Relaxed surfaces of Ta5B2C4 (P-6m2)

Miller indices refer to the conventional cell with roughly a = 3.1 Å, c = 13.8 Å. A slab's termination, or an adsorbate's site, needn't be the most stable one. Unless it was free, the lattice is the bulk crystal's, which may come from another functional.

A (0001) slab with B2 beyond the crystal's formula (4 B, 4 C and 5 Ta atoms), relaxed in r2SCAN:
13
Lattice="3.1209 0 0 -1.5605 2.7028 0 0 0 28.6466" pbc="T T F"
B 1.56 0.901 7.486
B 0 1.802 7.457
Ta 0 0 9.104
C 0 1.802 10.414
Ta 1.56 0.901 11.669
C 0 0 12.965
Ta 0 1.802 14.323
C 0 0 15.681
Ta 1.56 0.901 16.978
C 0 1.802 18.233
Ta 0 0 19.542
B 1.56 0.901 21.161
B 0 1.802 21.19

A (0001) slab with B2Ta2 beyond the crystal's formula (4 B, 4 C and 7 Ta atoms), relaxed in r2SCAN:
15
Lattice="3.1209 0 0 -1.5605 2.7028 0 0 0 31.9316" pbc="T T F"
Ta 0 0 7.591
B 1.56 0.901 9.072
B 0 1.802 9.074
Ta 0 0 10.734
C 0 1.802 12.075
Ta 1.56 0.901 13.368
C 0 0 14.611
Ta 0 1.802 15.966
C 0 0 17.321
Ta 1.56 0.901 18.564
C 0 1.802 19.857
Ta 0 0 21.197
B 1.56 0.901 22.86
B 0 1.802 22.858
Ta 0 0 24.341

A (0001) slab with Ta beyond the crystal's formula (2 B, 4 C and 6 Ta atoms), relaxed in r2SCAN:
12
Lattice="3.1209 0 0 -1.5605 2.7028 0 0 0 28.6466" pbc="T T F"
Ta 0 1.802 7.537
C 0 0 8.722
Ta 1.56 0.901 10.001
C 0 1.802 11.345
Ta 0 0 12.685
B 1.56 0.901 14.323
B 0 1.802 14.323
Ta 0 0 15.961
C 0 1.802 17.302
Ta 1.56 0.901 18.646
C 0 0 19.924
Ta 0 1.802 21.109

A (0001) slab with C4Ta5 beyond the crystal's formula (2 B, 8 C and 10 Ta atoms), relaxed in r2SCAN:
20
Lattice="3.1209 0 0 -1.5605 2.7028 0 0 0 39.1081" pbc="T T F"
Ta 0 0 7.516
C 0 1.802 8.706
Ta 1.56 0.901 9.998
C 0 0 11.317
Ta 0 1.802 12.695
C 0 0 14.027
Ta 1.56 0.901 15.234
C 0 1.802 16.582
Ta 0 0 17.919
B 1.56 0.901 19.554
B 0 1.802 19.554
Ta 0 0 21.19
C 0 1.802 22.526
Ta 1.56 0.901 23.874
C 0 0 25.081
Ta 0 1.802 26.413
C 0 0 27.791
Ta 1.56 0.901 29.11
C 0 1.802 30.402
Ta 0 0 31.592

A (0001) slab (4 B, 8 C and 10 Ta atoms), relaxed in r2SCAN:
22
Lattice="3.1209 0 0 0 5.4056 0 0 0 28.6466" pbc="T T F"
B 0 3.741 7.609
B 1.56 4.397 7.571
Ta 0 0.017 9.117
Ta 1.56 2.726 9.131
C 0 1.794 10.403
C 1.56 4.491 10.408
Ta 1.56 0.908 11.678
Ta 0 3.601 11.704
C 1.56 2.683 12.964
C 0 5.396 12.965
Ta 0 1.78 14.325
Ta 1.56 4.482 14.322
C 1.56 2.693 15.682
C 0 5.386 15.683
Ta 1.56 0.898 16.942
Ta 0 3.611 16.969
C 0 1.788 18.239
C 1.56 4.497 18.244
Ta 0 0.023 19.516
Ta 1.56 2.72 19.53
B 1.56 1.038 21.037
B 0 1.694 21.075

A (0001) slab with C8Ta8 beyond the crystal's formula (4 B, 16 C and 18 Ta atoms), relaxed in r2SCAN:
38
Lattice="3.1209 0 0 0 5.4056 0 0 0 39.1081" pbc="T T F"
Ta 0 0.186 7.712
C 1.56 4.593 8.7
C 0 1.784 8.822
Ta 0 3.636 9.93
Ta 1.56 0.96 10.189
C 1.56 2.732 11.317
C 0 5.38 11.346
Ta 0 1.784 12.7
Ta 1.56 4.462 12.661
C 1.56 2.673 14.031
C 0 5.377 14.027
Ta 1.56 0.871 15.26
Ta 0 3.575 15.26
C 0 1.77 16.581
C 1.56 4.475 16.577
Ta 1.56 2.671 17.914
Ta 0 5.376 17.915
B 1.56 0.871 19.554
B 0 1.771 19.554
B 0 3.574 19.554
B 1.56 4.474 19.554
Ta 1.56 2.671 21.194
Ta 0 5.376 21.193
C 0 1.77 22.527
C 1.56 4.475 22.531
Ta 1.56 0.871 23.848
Ta 0 3.575 23.848
C 1.56 2.673 25.077
C 0 5.377 25.081
Ta 0 1.784 26.408
Ta 1.56 4.462 26.447
C 1.56 2.732 27.791
C 0 5.38 27.762
Ta 1.56 0.96 28.919
Ta 0 3.636 29.178
C 0 1.784 30.286
C 1.56 4.593 30.408
Ta 0 0.186 31.396
